Relaxed point defects in Sr3Te3As8 (Pmn21)

Each is one defect in a periodic cell, named by the atoms that it adds and removes. Nearby atoms may have rearranged, and its site needn't be the most stable one. Unless it was free, the lattice is the bulk crystal's, which may come from another functional.

One Sr vacancy (As64Sr23Te24), relaxed in r2SCAN+rVV10:
111
Lattice="0 0 9.2834 14.4148 0 18.5668 0 24.4804 0" pbc="T T T"
Sr 0.37 7.178 1.183
Te 0.339 10.513 1.189
Sr 0.351 13.847 1.183
Te 0.343 17.17 1.174
As 1.564 4.045 2.603
Te 2.687 7.204 3.546
As 1.548 22.892 4.33
As 3.361 1.61 4.917
As 1.549 20.485 4.968
Sr 0.295 7.191 5.82
Te 0.356 10.522 5.835
Sr 0.348 13.847 5.826
Te 0.339 17.172 5.816
As 1.567 1.607 6.595
As 3.359 20.468 6.647
As 1.559 4.028 7.228
As 5.154 4.082 7.271
As 3.36 22.867 7.301
Te 2.71 7.179 8.108
Te 2.74 13.899 8.139
Sr 2.742 17.232 8.139
Sr 2.784 10.524 8.188
As 3.335 4.099 8.931
As 1.549 22.895 8.971
As 5.155 22.94 8.994
As 3.358 1.634 9.56
As 6.949 1.631 9.558
As 1.55 20.488 9.61
As 5.156 20.517 9.604
Te 5.147 10.567 10.474
Sr 5.147 13.843 10.466
Te 5.147 17.182 10.467
As 1.571 1.627 11.241
As 5.154 1.683 11.232
As 3.359 20.473 11.288
As 6.953 20.472 11.288
As 8.746 4.042 11.883
As 5.154 4.107 11.856
As 3.36 22.872 11.945
As 6.951 22.87 11.945
Te 7.606 7.203 12.828
Sr 2.78 10.528 12.762
Sr 7.514 10.528 12.763
Te 2.74 13.902 12.792
Te 7.554 13.902 12.792
Sr 2.743 17.235 12.783
Sr 7.552 17.235 12.783
As 3.362 4.056 13.56
As 6.948 4.058 13.558
As 5.156 22.934 13.638
As 8.763 22.895 13.614
As 6.947 1.61 14.2
As 10.556 1.641 14.214
As 5.156 20.512 14.245
As 8.762 20.488 14.252
Sr 5.147 7.183 15.08
Sr 9.999 7.193 15.103
Te 5.147 10.505 15.116
Te 9.938 10.524 15.118
Sr 5.147 13.841 15.108
Sr 9.945 13.848 15.109
Te 5.147 17.169 15.11
Te 9.955 17.173 15.099
As 8.741 1.609 15.877
As 5.154 1.676 15.881
As 6.953 20.468 15.931
As 10.557 20.511 15.944
As 8.747 4.031 16.512
As 12.362 3.995 16.516
As 6.952 22.866 16.586
As 10.555 22.924 16.556
Te 7.585 7.18 17.39
Sr 12.354 10.585 17.428
Te 7.553 13.899 17.423
Te 12.354 13.915 17.434
Sr 7.552 17.232 17.422
Sr 12.355 17.247 17.425
Te 12.354 7.284 17.469
Sr 7.51 10.523 17.471
As 10.557 4.038 18.193
As 6.972 4.095 18.215
As 12.363 22.851 18.233
As 8.763 22.896 18.256
As 10.553 1.642 18.857
As 14.171 1.641 18.859
As 8.762 20.489 18.893
As 12.363 20.46 18.906
Sr 9.925 7.177 19.749
Sr 9.942 13.847 19.75
Te 9.952 17.169 19.741
Te 9.954 10.513 19.756
As 8.738 1.625 20.522
As 12.361 1.571 20.538
As 10.557 20.508 20.585
As 14.169 20.51 20.585
As 12.362 3.986 21.151
As 10.555 22.921 21.196
As 14.171 22.924 21.196
Te 12.354 7.282 22.055
Sr 12.354 10.584 22.084
Te 12.354 13.913 22.07
Sr 12.354 17.246 22.066
As 10.562 4.039 22.837
As 14.16 4.042 22.838
As 12.363 22.854 22.873
As 14.168 1.643 23.497
As 12.363 20.463 23.548
As 12.362 1.579 25.179
As 14.169 20.51 25.227
As 14.171 22.925 25.838
As 14.166 4.037 27.478
